Relaxed surfaces of TiHfZnN (Cmcm)

Miller indices refer to the conventional cell with roughly a = 3.1 Å, b = 16.4 Å, c = 4.4 Å. A slab's termination, or an adsorbate's site, needn't be the most stable one. Unless it was free, the lattice is the bulk crystal's, which may come from another functional.

A (150) slab (10 Hf, 10 N, 10 Ti and 10 Zn atoms), relaxed in r2SCAN:
40
Lattice="4.37 0 0 0 11.343 0 0 0 24.8852" pbc="T T F"
N 3.277 0.796 7.708
N 1.092 9.804 7.749
Zn 1.092 4.354 7.765
Hf 1.092 0.723 7.854
Hf 3.277 9.982 7.988
Ti 3.277 2.791 8.109
Ti 1.092 7.687 8.133
Zn 3.277 5.606 8.35
Zn 1.092 2.648 9.87
Ti 3.277 0.756 10.025
Hf 1.092 9.931 10.072
N 1.092 7.674 10.153
Hf 3.277 7.759 10.183
N 3.277 9.984 10.16
Ti 1.092 5.553 10.32
Zn 3.277 3.51 10.791
Zn 1.092 0.585 12.049
Ti 3.277 10.004 12.23
Hf 1.092 7.784 12.334
N 1.092 5.554 12.423
N 3.277 7.907 12.462
Hf 3.277 5.677 12.552
Ti 1.092 3.457 12.655
Zn 3.277 1.532 12.836
Zn 1.092 9.951 14.094
Ti 3.277 7.908 14.565
N 1.092 3.477 14.725
Hf 1.092 5.702 14.702
N 3.277 5.787 14.733
Hf 3.277 3.53 14.813
Ti 1.092 1.361 14.86
Zn 3.277 10.813 15.016
Zn 1.092 7.855 16.535
Ti 3.277 5.774 16.752
Ti 1.092 10.67 16.776
Hf 1.092 3.479 16.897
Hf 3.277 1.395 17.032
N 3.277 3.657 17.137
Zn 3.277 9.107 17.12
N 1.092 1.322 17.178

A (010) slab (4 Hf, 4 N, 4 Ti and 4 Zn atoms), relaxed in r2SCAN:
16
Lattice="3.0996 0 0 0 4.37 0 0 0 30.3507" pbc="T T F"
Zn 0 1.092 7.58
Ti 1.55 3.277 8.756
N 0 3.277 10.156
Hf 0 1.092 10.299
Hf 1.55 3.277 11.758
N 1.55 1.092 11.926
Ti 0 1.092 13.348
Zn 1.55 3.277 14.568
Zn 1.55 1.092 15.783
Ti 0 3.277 17.002
N 1.55 3.277 18.425
Hf 1.55 1.092 18.593
Hf 0 3.277 20.052
N 0 1.092 20.194
Ti 1.55 1.092 21.595
Zn 0 3.277 22.771

A (001) slab (6 Hf, 6 N, 6 Ti and 6 Zn atoms), relaxed in r2SCAN:
24
Lattice="3.0996 0 0 -1.5498 8.2835 0 0 0 25.9249" pbc="T T F"
N 0 5.003 7.396
Hf 1.55 3.454 7.506
Zn 1.55 0.537 7.557
Ti 1.55 6.373 7.748
Ti 0 1.816 9.639
N 1.55 3.247 9.649
Hf 0 4.841 9.693
Zn 0 7.647 9.763
Zn 1.55 0.623 11.885
Hf 1.55 3.41 11.854
N 0 5.018 11.871
Ti 1.55 6.432 11.896
Ti 0 1.851 14.028
Zn 0 7.66 14.04
N 1.55 3.266 14.054
Hf 0 4.873 14.071
Zn 1.55 0.636 16.162
Hf 1.55 3.443 16.232
N 0 5.037 16.276
Ti 1.55 6.467 16.286
Ti 0 1.911 18.177
Hf 0 4.83 18.419
Zn 0 7.747 18.368
N 1.55 3.281 18.529

A (130) slab (8 Hf, 8 N, 8 Ti and 8 Zn atoms), relaxed in r2SCAN with the first 13 atoms held:
32
Lattice="4.37 0 0 0 9.4991 0 0 0 25.6563" pbc="T T F"
N 3.277 4.379 10.856
N 1.092 2.086 11.346
Hf 3.277 2.219 11.421
Ti 1.092 0.083 11.999
Zn 1.092 6.693 12.155
Zn 3.277 7.754 12.75
Ti 3.277 4.864 12.906
Hf 1.092 2.728 13.484
N 3.277 2.862 13.559
N 1.092 0.569 14.049
Hf 3.277 0.702 14.124
Ti 1.092 8.065 14.702
Zn 1.092 5.176 14.858
Ti 3.277 7.775 7.888
N 3.277 5.807 7.982
Hf 1.092 5.76 8.124
N 1.092 3.554 8.537
Hf 3.277 3.785 8.738
Ti 1.092 1.628 9.37
Zn 1.092 8.195 9.436
Ti 3.277 6.371 10.217
Zn 3.277 9.246 10.209
Hf 1.092 4.264 10.778
Zn 3.277 6.375 15.238
Ti 3.277 3.249 15.687
Hf 1.092 1.139 16.218
N 3.277 1.26 16.317
Hf 3.277 8.638 16.82
N 1.092 8.62 16.985
Zn 1.092 3.923 17.15
Ti 1.092 6.624 17.108
Zn 3.277 5.242 17.672

A (130) slab (16 Hf, 16 N, 16 Ti and 16 Zn atoms), relaxed in r2SCAN:
64
Lattice="4.37 0 0 0 18.9983 0 0 0 26.4072" pbc="T T F"
Zn 1.092 10.674 8.093
Ti 3.277 9.298 8.641
N 3.277 7.29 8.684
Zn 3.277 11.985 8.68
N 3.277 16.884 8.716
Ti 3.277 18.854 8.666
Hf 1.092 7.272 8.835
Hf 1.092 16.832 8.877
N 1.092 5.07 9.287
N 1.092 14.694 9.336
Hf 3.277 14.819 9.407
Hf 3.277 5.283 9.478
Ti 1.092 12.715 9.978
Ti 1.092 3.129 10.137
Zn 1.092 0.247 10.21
Zn 1.092 9.516 10.48
Ti 3.277 7.825 10.943
Zn 3.277 1.256 11.008
Ti 3.277 17.389 10.972
Zn 3.277 10.642 11.086
Hf 1.092 5.782 11.522
Hf 1.092 15.295 11.521
N 3.277 15.35 11.534
N 3.277 5.844 11.586
N 1.092 3.619 12.106
N 1.092 13.113 12.089
Hf 3.277 13.238 12.15
Hf 3.277 3.733 12.178
Ti 1.092 1.609 12.784
Ti 1.092 11.125 12.818
Zn 1.092 8.202 12.927
Zn 1.092 17.707 12.914
Zn 3.277 9.273 13.494
Zn 3.277 18.778 13.48
Ti 3.277 6.373 13.624
Ti 3.277 15.855 13.589
Hf 1.092 4.249 14.229
N 3.277 4.363 14.301
Hf 1.092 13.742 14.257
N 3.277 13.867 14.318
N 1.092 2.138 14.821
Hf 3.277 2.2 14.885
N 1.092 11.63 14.873
Hf 3.277 11.685 14.886
Zn 1.092 16.338 15.321
Zn 1.092 6.726 15.4
Ti 1.092 9.592 15.436
Ti 1.092 0.157 15.465
Zn 3.277 17.464 15.927
Zn 3.277 7.735 16.197
Ti 3.277 4.853 16.27
Ti 3.277 14.265 16.429
Hf 1.092 2.699 16.929
Hf 1.092 12.161 17
N 3.277 2.912 17.12
N 3.277 12.286 17.071
Hf 3.277 10.148 17.53
Hf 3.277 0.71 17.572
N 1.092 0.692 17.723
Ti 1.092 8.127 17.741
N 1.092 10.096 17.691
Zn 1.092 14.995 17.727
Ti 1.092 17.683 17.766
Zn 3.277 16.306 18.314
